Relaxed point defects in Zn3S5Be2 (Cm)

Each is one defect in a periodic cell, named by the atoms that it adds and removes. Nearby atoms may have rearranged, and its site needn't be the most stable one. Unless it was free, the lattice is the bulk crystal's, which may come from another functional.

One S vacancy (Be16S39Zn24, charge +2), relaxed in r2SCAN:
79
Lattice="1.0226 7.3037 -7.2674 -1.0226 7.3037 7.2674 13.0976 1.8259 0" pbc="T T T"
Zn 3.727 7.303 -6.827
Zn 8.719 7.306 -6.08
S 10.112 9.134 -5.855
Zn 13.848 7.302 -5.351
Zn 13.844 10.944 -5.329
S 2.145 7.301 -5.117
Be 5.931 5.48 -4.634
Be 5.944 9.128 -4.635
S 7.095 7.3 -4.415
S 7.089 10.96 -4.407
Be 10.994 5.449 -3.961
Be 10.989 9.157 -3.961
S 12.136 10.957 -3.787
S 12.114 7.303 -3.722
Be 3.228 7.321 -3.304
Be 3.226 10.944 -3.285
S 4.36 5.478 -3.193
S 4.379 9.131 -3.191
Be 8.201 7.301 -2.617
Be 8.223 10.983 -2.628
S 9.412 5.484 -2.532
S 9.407 9.123 -2.533
S 9.442 12.78 -2.492
Zn 0.7 5.47 -2.244
Zn 0.374 9.141 -1.909
Zn 0.374 12.773 -1.83
S 1.821 3.619 -1.698
S 1.808 7.332 -1.7
S 1.791 10.948 -1.716
Zn 5.499 5.468 -1.169
Zn 5.5 9.137 -1.159
Zn 5.502 12.782 -1.147
S 6.907 3.652 -0.995
S 6.883 7.302 -1.002
S 6.908 10.954 -0.991
Zn 10.203 5.116 -0.457
Zn 10.198 9.492 -0.461
Zn 10.52 12.771 -0.413
S 11.922 3.704 -0.186
S 11.926 10.891 -0.19
S 11.894 14.605 -0.176
Zn 2.76 3.659 0.44
Zn 2.753 7.293 0.437
Zn 2.707 10.96 0.436
S 4.096 1.815 0.687
S 4.111 5.478 0.693
S 4.091 9.135 0.689
S 4.085 12.783 0.69
Zn 7.665 3.633 1.197
Zn 7.63 7.304 1.173
Zn 7.661 10.972 1.203
S 9.057 5.502 1.428
S 9.056 9.104 1.424
S 9.085 12.775 1.415
Zn 12.818 10.966 1.938
S 1.151 3.625 2.127
S 1.154 7.334 2.13
S 1.123 10.953 2.147
Zn -0.051 5.482 2.385
Be 4.916 5.481 2.65
Be 4.918 9.124 2.635
S 6.07 7.3 2.872
S 6.06 10.953 2.863
Be 9.967 5.455 3.325
Be 9.965 9.154 3.32
S 11.099 7.305 3.483
S 11.117 10.951 3.487
Be 2.198 7.317 3.99
Be 2.21 10.935 3.959
S 3.341 5.481 4.084
S 3.36 9.124 4.083
Be 7.2 10.93 4.637
Be 7.224 7.301 4.665
S 8.415 9.129 4.768
Zn -0.647 9.123 5.372
S 0.757 7.304 5.555
Zn 4.494 9.121 6.115
S 5.883 7.297 6.278
Zn 9.492 9.129 6.844

One S vacancy (Be16S39Zn24, charge -2), relaxed in r2SCAN:
79
Lattice="1.0226 7.3037 -7.2674 -1.0226 7.3037 7.2674 13.0976 1.8259 0" pbc="T T T"
Zn 3.679 7.303 -6.83
Zn 8.757 7.31 -6.079
S 10.151 9.118 -5.856
Zn 13.821 11.007 -5.391
Zn 13.777 7.295 -5.242
S 2.11 7.308 -5.125
Be 5.932 5.473 -4.633
Be 5.939 9.128 -4.636
S 7.092 7.297 -4.431
S 7.089 10.958 -4.411
Be 10.997 5.504 -3.908
Be 10.993 9.103 -3.909
S 12.144 10.956 -3.783
S 12.16 7.303 -3.565
Be 3.172 7.309 -3.294
Be 3.18 10.942 -3.282
S 4.363 5.477 -3.196
S 4.379 9.125 -3.184
Be 8.261 7.299 -2.639
Be 8.271 10.954 -2.621
S 9.397 5.461 -2.537
S 9.394 9.145 -2.537
S 9.468 12.786 -2.486
Zn 0.34 1.882 -1.846
Zn 0.339 9.081 -1.848
S 1.813 3.652 -1.714
S 1.805 7.304 -1.716
S 1.753 10.945 -1.708
Zn 0.256 5.476 -1.181
Zn 5.521 9.128 -1.153
Zn 5.5 5.478 -1.148
Zn 5.5 12.78 -1.143
S 6.904 3.644 -0.992
S 6.901 7.298 -0.998
S 6.91 10.967 -0.989
Zn 10.583 1.926 -0.419
Zn 10.521 6.106 -0.432
Zn 10.524 8.505 -0.428
Zn 10.584 12.682 -0.409
S 11.822 3.891 -0.207
S 11.819 10.705 -0.207
S 11.915 14.608 -0.186
Zn 2.684 3.637 0.435
Zn 2.685 7.332 0.431
Zn 2.657 10.954 0.433
S 4.089 1.806 0.688
S 4.083 5.482 0.696
S 4.097 9.15 0.692
S 4.066 12.778 0.69
Zn 7.725 3.633 1.199
Zn -0.09 5.484 1.223
Zn 7.713 7.294 1.212
Zn 7.724 10.971 1.207
S 9.061 5.456 1.417
S 9.051 9.141 1.419
S 9.122 12.795 1.416
Zn 12.798 10.9 1.879
S 1.09 10.938 2.138
S 1.153 3.643 2.169
S 1.16 7.313 2.169
Be 4.907 5.477 2.641
Be 4.919 9.128 2.638
S 6.073 7.299 2.883
S 6.068 10.951 2.861
Be 9.992 5.514 3.277
S 11.204 7.303 3.297
Be 9.988 9.091 3.274
S 11.122 10.95 3.486
Be 2.153 7.31 3.99
Be 2.148 10.946 3.971
S 3.338 5.477 4.1
S 3.351 9.129 4.083
Be 7.26 7.299 4.677
Be 7.248 10.958 4.652
S 8.44 9.121 4.777
Zn -0.695 5.477 5.283
S 0.724 7.313 5.561
Zn 4.483 9.13 6.11
S 5.882 7.3 6.279

One S vacancy (Be16S39Zn24, charge +1, atomic moments summing to 0.4 μB), relaxed in r2SCAN:
79
Lattice="1.0226 7.3037 -7.2674 -1.0226 7.3037 7.2674 13.0976 1.8259 0" pbc="T T T"
Zn 3.72 7.304 -6.826
Zn 8.72 7.304 -6.077
S 10.107 9.132 -5.848
Zn 13.842 7.304 -5.351
Zn 13.833 10.943 -5.348
S 2.141 7.301 -5.118
Be 5.939 5.476 -4.628
Be 5.944 9.13 -4.631
S 7.096 7.302 -4.408
S 7.111 10.953 -4.405
Be 10.98 5.458 -3.954
Be 10.981 9.145 -3.95
S 12.135 10.959 -3.784
S 12.115 7.301 -3.747
Be 3.199 7.302 -3.296
Be 3.2 10.957 -3.294
S 4.361 5.477 -3.187
S 4.36 9.13 -3.193
Be 8.233 7.303 -2.615
Be 8.25 10.96 -2.605
S 9.435 5.497 -2.497
S 9.435 9.109 -2.493
S 9.441 12.778 -2.491
Zn 0.469 5.471 -2.011
Zn 0.36 9.132 -1.884
S 1.784 3.645 -1.694
S 1.778 7.306 -1.692
S 1.783 10.944 -1.717
Zn 5.5 5.479 -1.156
Zn 5.499 9.135 -1.163
Zn 5.5 12.782 -1.148
S 6.899 3.654 -0.998
S 6.891 7.306 -0.999
S 6.901 10.954 -0.996
Zn 10.515 1.868 -0.41
Zn 10.483 5.544 -0.432
Zn 10.494 9.044 -0.43
Zn 10.522 12.745 -0.413
S 11.895 3.745 -0.193
S 11.893 10.857 -0.191
S 11.888 14.611 -0.191
Zn 2.725 3.653 0.441
Zn 2.734 7.306 0.44
Zn 2.7 10.961 0.435
S 4.09 1.821 0.689
S 4.096 5.475 0.699
S 4.092 9.139 0.693
S 4.086 12.783 0.695
Zn 7.7 3.649 1.176
Zn 7.661 7.304 1.187
Zn 7.701 10.942 1.18
S 9.088 5.501 1.4
S 9.094 9.098 1.397
S 9.082 12.773 1.414
Zn 12.808 10.963 1.922
S 1.118 3.644 2.123
Zn -0.198 5.485 2.099
S 1.129 7.314 2.123
S 1.116 10.953 2.145
Be 4.924 5.474 2.649
Be 4.92 9.133 2.642
S 6.072 7.303 2.875
S 6.087 10.956 2.862
Be 9.954 5.465 3.308
Be 9.954 9.141 3.307
S 11.099 7.303 3.468
S 11.113 10.949 3.488
Be 2.177 7.301 3.98
Be 2.177 10.955 3.966
S 3.34 5.477 4.079
S 3.338 9.129 4.078
Be 7.229 7.303 4.668
Be 7.227 10.95 4.662
S 8.418 9.132 4.776
Zn -0.656 5.468 5.402
Zn -0.657 9.124 5.387
S 0.753 7.302 5.553
Zn 4.484 9.128 6.108
S 5.877 7.301 6.277

One S vacancy (Be16S39Zn24, charge -1, atomic moments summing to 0.6 μB), relaxed in r2SCAN:
79
Lattice="1.0226 7.3037 -7.2674 -1.0226 7.3037 7.2674 13.0976 1.8259 0" pbc="T T T"
Zn 3.693 7.302 -6.83
Zn 8.741 7.309 -6.077
S 10.141 9.117 -5.843
Zn 13.831 10.998 -5.379
Zn 13.801 7.302 -5.261
S 2.117 7.313 -5.124
Be 5.937 5.474 -4.627
Be 5.94 9.127 -4.631
S 7.096 7.299 -4.415
S 7.117 10.951 -4.403
Be 11.001 5.5 -3.913
Be 10.999 9.105 -3.911
S 12.145 10.955 -3.785
S 12.165 7.303 -3.586
Be 3.155 7.295 -3.282
Be 3.166 10.963 -3.304
S 4.357 5.477 -3.188
S 4.353 9.13 -3.191
Be 8.258 7.301 -2.624
Be 8.283 10.95 -2.6
S 9.434 5.493 -2.491
S 9.431 9.113 -2.489
S 9.47 12.788 -2.498
Zn 0.347 9.091 -1.855
Zn 0.35 1.872 -1.849
S 1.767 3.689 -1.687
S 1.763 7.272 -1.684
S 1.759 10.944 -1.714
Zn 13.258 7.303 -1.303
Zn 5.506 9.136 -1.164
Zn 5.503 5.476 -1.149
Zn 5.501 12.782 -1.148
S 6.91 3.646 -0.994
S 6.892 7.305 -0.998
S 6.91 10.963 -0.993
Zn 10.554 1.897 -0.418
Zn 10.61 5.98 -0.41
Zn 10.603 8.603 -0.411
Zn 10.559 12.695 -0.413
S 11.831 3.85 -0.202
S 11.831 10.738 -0.206
S 11.912 14.604 -0.191
Zn 2.701 3.641 0.437
Zn 2.706 7.33 0.44
Zn 2.669 10.961 0.433
S 4.091 1.811 0.689
S 4.096 5.48 0.7
S 4.098 9.152 0.694
S 4.077 12.781 0.692
Zn 7.735 3.642 1.186
Zn 7.696 7.296 1.202
Zn 7.737 10.946 1.186
Zn 12.839 7.305 1.325
S 9.093 5.481 1.39
S 9.094 9.109 1.391
S 9.111 12.789 1.425
Zn 12.805 10.913 1.887
S 1.118 3.68 2.124
S 1.121 7.276 2.125
S 1.094 10.941 2.141
Be 4.921 5.473 2.646
Be 4.918 9.138 2.646
S 6.076 7.304 2.879
S 6.096 10.958 2.864
Be 9.994 5.507 3.275
S 11.2 7.304 3.304
Be 9.993 9.099 3.275
S 11.125 10.952 3.488
Be 2.14 7.293 3.967
Be 2.132 10.965 3.981
S 3.338 5.477 4.088
S 3.329 9.13 4.079
Be 7.252 7.301 4.673
Be 7.26 10.962 4.668
S 8.444 9.122 4.768
Zn -0.684 5.474 5.292
S 0.728 7.311 5.555
Zn 4.479 9.133 6.105
S 5.88 7.305 6.277

One S vacancy (Be16S39Zn24, charge -3, atomic moments summing to 0.5 μB), relaxed in r2SCAN:
79
Lattice="1.0226 7.3037 -7.2674 -1.0226 7.3037 7.2674 13.0976 1.8259 0" pbc="T T T"
Zn 3.678 7.307 -6.829
Zn 8.754 7.304 -6.082
S 10.131 9.122 -5.887
Zn 13.837 11.003 -5.383
Zn 13.774 7.287 -5.262
S 2.127 7.293 -5.116
Be 5.941 5.473 -4.635
Be 5.944 9.131 -4.639
S 7.096 7.296 -4.431
S 7.076 10.961 -4.41
Be 10.982 5.509 -3.915
Be 10.988 9.099 -3.945
S 12.146 10.957 -3.779
S 12.14 7.303 -3.656
Be 3.198 7.317 -3.292
Be 3.204 10.933 -3.283
S 4.379 5.475 -3.195
S 4.41 9.123 -3.178
Be 8.289 7.29 -2.631
S 9.379 9.153 -2.582
Be 8.261 10.946 -2.623
S 9.418 5.468 -2.505
S 9.441 12.783 -2.464
Zn 0.358 1.887 -1.859
Zn 0.356 9.083 -1.849
S 1.78 3.695 -1.726
S 1.849 7.332 -1.731
S 1.771 10.96 -1.711
Zn 13.196 7.452 -1.201
Zn 5.497 5.485 -1.142
Zn 5.518 9.109 -1.137
Zn 5.499 12.78 -1.144
S 6.893 3.65 -1
S 6.915 7.291 -0.993
S 6.893 10.956 -0.991
Zn 10.676 8.5 -0.541
Zn 10.586 1.918 -0.435
Zn 10.579 12.692 -0.4
S 11.854 3.846 -0.207
Zn 10.694 6.139 -0.207
S 11.849 10.764 -0.202
S 11.907 14.607 -0.186
Zn 2.65 3.651 0.415
Zn 2.645 7.32 0.439
Zn 2.658 10.951 0.436
S 4.083 1.813 0.686
S 4.072 5.485 0.697
S 4.087 9.141 0.702
S 4.069 12.779 0.691
Zn 7.705 3.639 1.2
Zn 12.793 7.15 1.199
Zn 7.755 7.31 1.205
Zn 7.74 10.933 1.197
S 9.104 9.137 1.397
S 9.099 12.782 1.409
S 9.036 5.445 1.461
Zn 12.816 10.881 1.884
S 1.188 3.617 2.191
S 1.115 7.248 2.158
S 1.106 10.934 2.15
Be 4.911 5.483 2.631
Be 4.922 9.13 2.639
S 6.08 7.305 2.873
S 6.073 10.952 2.854
Be 9.971 5.514 3.314
Be 9.979 9.09 3.289
S 11.152 7.301 3.391
S 11.122 10.952 3.482
Be 2.142 7.303 3.954
Be 2.14 10.95 3.993
S 3.351 5.481 4.094
S 3.35 9.125 4.076
Be 7.251 7.305 4.673
Be 7.259 10.988 4.65
S 8.419 9.132 4.776
Zn -0.694 5.487 5.303
S 0.747 7.316 5.555
Zn 4.471 9.136 6.107
S 5.871 7.307 6.273

One Zn vacancy (Be16S40Zn23, charge -2), relaxed in r2SCAN:
79
Lattice="1.0226 7.3037 -7.2674 -1.0226 7.3037 7.2674 13.0976 1.8259 0" pbc="T T T"
Zn 3.694 7.312 -6.824
Zn 8.732 7.307 -6.075
S 10.092 9.138 -5.861
Zn 0.752 9.133 -5.339
Zn 13.786 7.301 -5.216
S 2.149 7.297 -5.107
Be 5.937 5.477 -4.618
Be 5.939 9.135 -4.632
S 7.105 7.304 -4.4
S 7.11 10.958 -4.404
Be 11.011 5.55 -3.953
Be 11.011 9.054 -3.952
S 12.141 10.946 -3.772
S 12.103 7.302 -3.714
Be 3.187 10.953 -3.303
Be 3.16 3.642 -3.244
S 4.379 5.478 -3.19
Be 3.157 7.311 -3.237
S 4.38 9.139 -3.194
Be 8.261 7.301 -2.595
Be 8.26 10.942 -2.6
S 9.426 5.475 -2.485
S 9.426 9.13 -2.486
S 9.439 12.78 -2.489
Zn 0.422 1.932 -1.878
Zn 0.42 9.021 -1.868
S 1.786 3.723 -1.734
S 1.781 7.23 -1.728
S 1.786 10.941 -1.716
Zn 5.476 9.124 -1.152
Zn 5.469 5.482 -1.146
Zn 5.49 12.782 -1.146
S 6.882 3.651 -0.995
S 6.888 7.304 -0.986
S 6.888 10.951 -0.996
Zn 10.591 5.561 -0.41
Zn 10.597 9.043 -0.417
Zn 10.532 12.785 -0.406
S 12.009 7.301 -0.296
S 11.91 3.649 -0.194
S 11.906 10.955 -0.19
S 11.929 14.607 -0.16
Zn 2.653 3.656 0.35
Zn 2.649 7.301 0.361
Zn 2.673 10.946 0.438
S 4.083 1.829 0.699
S 4.082 5.478 0.708
S 4.082 9.125 0.703
S 4.081 12.779 0.698
Zn 7.705 3.656 1.18
Zn 7.715 7.307 1.19
Zn 7.708 10.939 1.18
S 9.088 5.476 1.408
S 9.095 9.127 1.403
S 9.064 12.769 1.405
Zn 12.778 7.3 1.817
Zn -0.27 9.126 1.928
S 1.132 3.658 2.141
S 1.13 7.291 2.147
S 1.128 10.959 2.154
Be 4.915 5.476 2.634
Be 4.916 9.124 2.638
S 6.089 7.3 2.865
S 6.086 10.95 2.862
Be 9.982 5.467 3.314
Be 9.978 9.136 3.312
S 11.123 7.303 3.484
S 11.114 10.962 3.492
Be 2.162 7.302 3.97
S 3.349 5.478 4.083
S 3.357 9.114 4.075
Be 7.237 7.302 4.665
Be 7.233 10.969 4.67
S 8.415 9.129 4.779
Zn -0.65 5.471 5.392
S 0.755 7.31 5.554
Zn 4.458 9.123 6.114
S 5.873 7.301 6.274
Zn 9.511 9.124 6.862

One Zn vacancy (Be16S40Zn23, charge -1, atomic moments summing to 0.7 μB), relaxed in r2SCAN:
79
Lattice="1.0226 7.3037 -7.2674 -1.0226 7.3037 7.2674 13.0976 1.8259 0" pbc="T T T"
Zn 3.693 7.313 -6.819
Zn 8.731 7.306 -6.077
S 10.095 9.135 -5.866
Zn 0.752 9.133 -5.338
Zn 13.778 7.299 -5.234
S 2.144 7.294 -5.11
Be 5.945 5.476 -4.628
Be 5.94 9.134 -4.63
S 7.101 7.305 -4.406
S 7.106 10.956 -4.401
Be 11.004 5.557 -3.954
Be 11.007 9.049 -3.957
S 12.139 10.939 -3.78
S 12.112 7.303 -3.716
Be 3.182 7.293 -3.269
Be 3.188 10.949 -3.301
S 4.391 5.478 -3.189
S 4.372 9.132 -3.187
Be 8.258 7.303 -2.6
Be 8.262 10.941 -2.601
S 9.427 5.48 -2.486
S 9.428 9.126 -2.491
S 9.44 12.78 -2.492
Zn 0.373 1.933 -1.881
Zn 0.37 9.013 -1.874
S 1.808 3.72 -1.715
S 1.804 7.228 -1.718
S 1.775 10.917 -1.712
Zn 5.49 9.129 -1.152
Zn 5.493 5.478 -1.145
Zn 5.497 12.783 -1.145
S 6.892 3.649 -0.994
S 6.889 7.306 -0.987
S 6.891 10.954 -0.995
Zn 10.581 5.574 -0.416
Zn 10.583 9.026 -0.428
Zn 10.523 12.781 -0.41
S 12.037 7.3 -0.306
S 11.905 3.661 -0.187
S 11.9 10.942 -0.184
S 11.924 14.605 -0.166
Zn 2.67 3.671 0.4
Zn 2.665 7.281 0.398
Zn 2.671 10.947 0.443
S 4.076 1.833 0.694
S 4.097 5.478 0.712
S 4.072 9.119 0.695
S 4.073 12.781 0.691
Zn 7.707 3.657 1.184
Zn 7.711 7.309 1.193
Zn 7.713 10.937 1.179
S 9.091 5.481 1.405
S 9.103 9.123 1.402
S 9.068 12.772 1.404
Zn 12.77 7.3 1.822
Zn -0.27 9.126 1.93
S 1.127 3.66 2.148
S 1.126 7.29 2.149
S 1.123 10.96 2.157
Be 4.919 5.476 2.65
Be 4.916 9.125 2.638
S 6.084 7.303 2.869
S 6.085 10.949 2.856
Be 9.979 5.468 3.312
Be 9.979 9.137 3.312
S 11.123 7.302 3.484
S 11.113 10.971 3.485
Be 2.164 7.307 3.968
Be 2.16 10.965 3.999
S 3.34 5.478 4.092
S 3.349 9.124 4.08
Be 7.237 7.304 4.665
Be 7.236 10.968 4.665
S 8.417 9.131 4.776
Zn -0.659 5.473 5.392
S 0.749 7.332 5.556
Zn 4.469 9.128 6.113
S 5.872 7.305 6.274
Zn 9.502 9.126 6.856

One Be vacancy (Be15S40Zn24, charge -2), relaxed in r2SCAN:
79
Lattice="1.0226 7.3037 -7.2674 -1.0226 7.3037 7.2674 13.0976 1.8259 0" pbc="T T T"
Zn 8.648 7.328 -6.028
S 10.119 9.13 -5.863
Zn 0.773 9.113 -5.366
Zn 0.78 5.473 -5.34
S 2.162 7.302 -5.126
Be 5.994 9.135 -4.61
S 7.123 7.429 -4.373
S 7.112 10.99 -4.402
Be 10.959 5.48 -3.966
Be 10.988 9.138 -3.961
S 12.14 7.303 -3.789
S 12.155 10.959 -3.795
Be 3.212 3.718 -3.269
Be 3.206 7.241 -3.269
Be 3.206 10.947 -3.295
S 4.29 5.481 -3.157
S 4.362 9.134 -3.185
Be 8.224 7.358 -2.651
Be 8.252 10.962 -2.599
S 9.417 5.479 -2.512
S 9.467 9.158 -2.475
S 9.449 12.782 -2.494
Zn 0.373 5.477 -1.877
Zn 0.364 9.15 -1.873
S 1.761 3.638 -1.702
S 1.749 7.322 -1.702
S 1.791 10.953 -1.717
Zn 5.471 5.48 -1.244
Zn 5.503 9.136 -1.159
Zn 5.44 12.775 -1.138
S 6.899 3.653 -0.999
S 6.897 7.304 -0.995
S 6.909 10.962 -0.994
Zn 10.481 5.479 -0.445
Zn 10.517 9.137 -0.403
Zn 10.487 12.783 -0.4
S 11.889 3.654 -0.197
S 11.899 7.296 -0.19
S 11.901 10.967 -0.177
S 11.918 14.591 -0.183
Zn 2.713 3.658 0.428
Zn 2.716 7.306 0.425
Zn 2.772 11.017 0.437
Zn 2.769 14.552 0.441
S 4.091 1.84 0.697
S 4.103 5.479 0.688
S 4.093 9.119 0.698
S 4.119 12.784 0.677
Zn 7.688 3.636 1.17
Zn 7.68 7.307 1.18
Zn 7.628 10.945 1.24
S 9.075 5.474 1.411
S 9.084 9.124 1.408
S 9.044 12.787 1.408
Zn -0.263 5.478 1.917
Zn -0.253 9.151 1.927
S 1.129 3.65 2.141
S 1.129 7.306 2.139
S 1.146 10.953 2.145
Be 4.922 5.475 2.635
Be 4.97 9.124 2.659
S 6.083 7.265 2.871
S 6.102 10.828 2.893
Be 9.971 5.474 3.307
Be 9.962 9.121 3.305
S 11.126 7.298 3.484
S 11.111 10.956 3.474
Be 2.176 7.311 3.975
S 3.34 5.48 4.055
S 3.339 9.122 4.082
Be 7.205 10.901 4.613
Be 7.225 7.294 4.672
S 8.441 9.096 4.789
Zn -0.634 5.477 5.394
Zn -0.662 9.126 5.385
S 0.756 7.312 5.552
Zn 4.479 9.126 6.109
S 5.876 7.293 6.274
Zn 9.501 9.109 6.854

One Be vacancy (Be15S40Zn24, charge -1, atomic moments summing to 0.7 μB), relaxed in r2SCAN:
79
Lattice="1.0226 7.3037 -7.2674 -1.0226 7.3037 7.2674 13.0976 1.8259 0" pbc="T T T"
Zn 8.675 7.319 -6.067
S 10.113 9.133 -5.861
Zn 0.772 9.114 -5.362
Zn 0.772 5.476 -5.341
S 2.164 7.298 -5.124
Be 5.958 9.139 -4.619
S 7.163 7.455 -4.388
S 7.108 10.98 -4.409
Be 10.969 5.48 -3.961
Be 10.992 9.135 -3.958
S 12.14 7.304 -3.785
S 12.155 10.96 -3.791
Be 3.207 3.718 -3.268
Be 3.207 7.24 -3.27
Be 3.203 10.948 -3.291
S 4.3 5.478 -3.156
S 4.36 9.132 -3.184
Be 8.237 7.341 -2.629
Be 8.251 10.963 -2.604
S 9.423 5.478 -2.506
S 9.46 9.155 -2.48
S 9.444 12.78 -2.498
Zn 0.372 5.477 -1.874
Zn 0.367 9.149 -1.87
S 1.761 3.637 -1.701
S 1.756 7.32 -1.702
S 1.797 10.959 -1.703
Zn 5.465 5.476 -1.235
Zn 5.503 9.132 -1.163
Zn 5.438 12.777 -1.138
S 6.894 3.654 -0.998
S 6.892 7.299 -0.995
S 6.902 10.961 -1
Zn 10.488 5.48 -0.437
Zn 10.517 9.133 -0.406
Zn 10.489 12.781 -0.409
S 11.89 3.653 -0.193
S 11.9 7.298 -0.187
S 11.899 10.966 -0.18
S 11.913 14.59 -0.184
Zn 2.702 3.66 0.428
Zn 2.705 7.31 0.426
Zn 2.751 14.538 0.441
Zn 2.757 11.035 0.451
S 4.084 1.831 0.69
S 4.098 5.482 0.69
S 4.089 9.133 0.692
S 4.158 12.79 0.714
Zn 7.686 3.642 1.168
Zn 7.678 7.306 1.178
Zn 7.648 10.952 1.212
S 9.071 5.475 1.408
S 9.079 9.124 1.409
S 9.054 12.786 1.407
Zn -0.262 5.478 1.918
Zn -0.256 9.148 1.925
S 1.13 3.649 2.145
S 1.131 7.307 2.141
S 1.142 10.958 2.146
Be 4.909 5.475 2.635
Be 4.938 9.12 2.653
S 6.08 7.273 2.864
S 6.134 10.806 2.888
Be 9.97 5.474 3.305
Be 9.967 9.124 3.308
S 11.124 7.297 3.483
S 11.114 10.955 3.478
Be 2.177 7.31 3.977
S 3.339 5.479 4.061
S 3.336 9.126 4.085
Be 7.218 10.911 4.636
Be 7.228 7.294 4.664
S 8.437 9.099 4.787
Zn -0.642 5.479 5.393
Zn -0.661 9.121 5.389
S 0.762 7.305 5.557
Zn 4.477 9.13 6.106
S 5.871 7.295 6.262
Zn 9.502 9.111 6.852

One interstitial S atom (Be16S41Zn24, charge -2), loosely relaxed in r2SCAN:
81
Lattice="1.0226 7.3037 -7.2674 -1.0226 7.3037 7.2674 13.0976 1.8259 0" pbc="T T T"
Zn 3.725 7.308 -6.801
Zn 8.757 7.315 -6.077
S 10.184 9.088 -5.772
Zn 13.799 10.987 -5.259
Zn 13.732 7.32 -5.181
S 2.203 7.301 -5.118
Be 5.956 5.459 -4.632
Be 5.974 9.141 -4.639
S 7.108 7.296 -4.421
S 7.164 10.937 -4.397
S 11.918 6.693 -3.877
S 12.104 11.674 -3.922
Be 11.068 8.613 -3.834
Be 3.207 10.976 -3.308
S 4.41 5.445 -3.201
Be 3.252 7.311 -3.233
S 4.402 9.17 -3.235
S 12.878 9.131 -3.147
Be 8.223 7.272 -2.604
Be 8.31 10.933 -2.626
S 9.344 5.392 -2.499
S 9.429 9.048 -2.478
S 9.398 12.851 -2.517
Zn 13.359 11.031 -2.012
Zn 0.507 5.647 -1.832
S 1.794 3.686 -1.72
S 1.807 10.962 -1.716
S 2.194 7.366 -1.478
Zn 5.432 9.134 -1.182
Zn 5.487 5.438 -1.143
S 6.872 10.926 -1.07
Zn 5.51 12.778 -1.139
S 6.811 7.307 -1.042
S 6.889 3.614 -0.926
Zn 10.526 5.483 -0.459
Zn 10.553 9.101 -0.432
Zn 10.495 12.791 -0.44
S 11.904 3.647 -0.184
S 11.943 7.28 -0.183
S 11.885 10.974 -0.198
S 11.919 14.592 -0.152
Zn 2.709 3.665 0.423
Zn 2.682 10.958 0.433
Zn 2.887 7.299 0.617
S 4.097 1.831 0.697
S 4.104 12.777 0.693
S 4.181 5.417 0.771
S 4.158 9.202 0.766
Zn 7.587 7.362 1.123
Zn 7.577 10.86 1.113
Zn 7.811 3.635 1.245
S 8.987 5.598 1.301
S 8.924 12.662 1.284
S 9.039 9.123 1.38
Zn -0.272 5.482 1.929
Zn -0.264 9.13 1.889
S 1.173 3.685 2.132
S 1.128 10.967 2.149
S 1.165 7.312 2.172
Be 4.973 5.451 2.689
Be 4.931 9.156 2.693
S 6.068 7.32 2.889
S 6.08 10.942 2.898
Be 9.868 5.857 3.19
Be 9.755 12.447 3.176
Be 9.92 9.165 3.3
S 11.098 10.848 3.447
S 11.114 7.513 3.488
Be 2.165 7.309 4.004
Be 2.172 10.959 3.966
S 3.368 5.49 4.098
S 3.34 9.134 4.103
Be 7.204 7.316 4.693
Be 7.183 10.922 4.721
S 8.385 9.13 4.803
Zn -0.663 5.475 5.399
Zn -0.683 9.171 5.375
S 0.76 7.328 5.577
Zn 4.456 9.124 6.129
S 5.85 7.316 6.292
Zn 9.507 9.108 6.873

One interstitial S atom (Be16S41Zn24, charge -1, atomic moments summing to 0.7 μB), loosely relaxed in r2SCAN:
81
Lattice="1.0226 7.3037 -7.2674 -1.0226 7.3037 7.2674 13.0976 1.8259 0" pbc="T T T"
Zn 3.728 7.302 -6.801
Zn 8.716 7.286 -6.075
S 10.124 9.083 -5.819
Zn 0.813 9.184 -5.359
Zn 13.796 7.293 -5.301
S 2.179 7.288 -5.11
Be 5.948 5.465 -4.619
Be 5.947 9.128 -4.637
S 7.091 7.287 -4.405
S 7.125 10.934 -4.402
S 12.017 6.802 -3.871
Be 10.895 8.633 -3.911
S 12.45 11.815 -3.801
Be 3.23 7.306 -3.255
S 12.6 9.382 -3.282
Be 3.233 10.983 -3.302
S 4.385 5.456 -3.191
S 4.387 9.143 -3.208
Be 8.197 7.253 -2.589
Be 8.261 10.915 -2.624
S 9.371 5.399 -2.482
S 9.364 9.032 -2.477
S 9.41 12.792 -2.501
Zn 0.324 5.651 -1.964
Zn 0.464 9.151 -1.795
S 1.766 3.716 -1.735
S 1.878 11.015 -1.675
S 2.021 7.32 -1.555
Zn 5.496 5.434 -1.156
Zn 5.462 9.118 -1.164
Zn 5.505 12.775 -1.142
S 6.886 3.611 -0.952
S 6.837 7.282 -1.004
S 6.873 10.928 -1.038
Zn 10.516 5.473 -0.425
Zn 10.527 9.111 -0.441
Zn 10.502 12.772 -0.421
S 11.893 3.63 -0.175
S 11.916 7.291 -0.199
S 11.901 10.959 -0.176
S 11.918 14.581 -0.19
Zn 2.727 3.693 0.384
Zn 2.731 10.966 0.463
Zn 2.817 7.296 0.556
S 4.085 1.835 0.692
S 4.169 5.455 0.735
S 4.138 9.16 0.745
S 4.118 12.789 0.708
Zn 7.603 10.881 1.146
Zn 7.74 3.625 1.221
Zn 7.643 7.319 1.162
S 8.975 12.684 1.346
S 9.029 5.518 1.374
S 9.044 9.12 1.385
Zn -0.263 5.48 1.918
Zn -0.271 9.125 1.924
S 1.23 3.714 2.111
S 1.137 10.951 2.139
S 1.155 7.31 2.171
Be 4.957 5.464 2.671
Be 4.928 9.135 2.681
S 6.08 7.304 2.887
S 6.069 10.938 2.896
Be 9.825 12.493 3.248
Be 9.889 5.747 3.266
Be 9.92 9.168 3.298
S 11.104 7.493 3.475
S 11.108 10.861 3.486
Be 2.173 7.313 4
Be 2.157 10.959 3.973
S 3.373 5.498 4.092
S 3.34 9.134 4.099
Be 7.216 7.293 4.685
Be 7.194 10.916 4.703
S 8.387 9.116 4.793
Zn -0.645 5.484 5.379
Zn -0.658 9.172 5.405
S 0.767 7.331 5.579
Zn 4.46 9.106 6.126
S 5.863 7.296 6.285
Zn 9.499 9.089 6.861
